Relaxed crystal structures

AgMnO4 (P21/c), relaxed in r2SCAN:
{"group": "P2_1/c", "cell": {"a": 5.568, "b": 8.269, "c": 8.687, "beta": 126.11}, "sites": [["Ag", "4e", 0.0986, 0.0395, 0.343], ["Mn", "4e", 0.3915, 0.6884, 0.6532], ["O", "4e", 0.1973, 0.646, 0.0892], ["O", "4e", 0.23, 0.5612, 0.4826], ["O", "4e", 0.2818, 0.2264, 0.788], ["O", "4e", 0.4212, 0.6152, 0.8369]]}
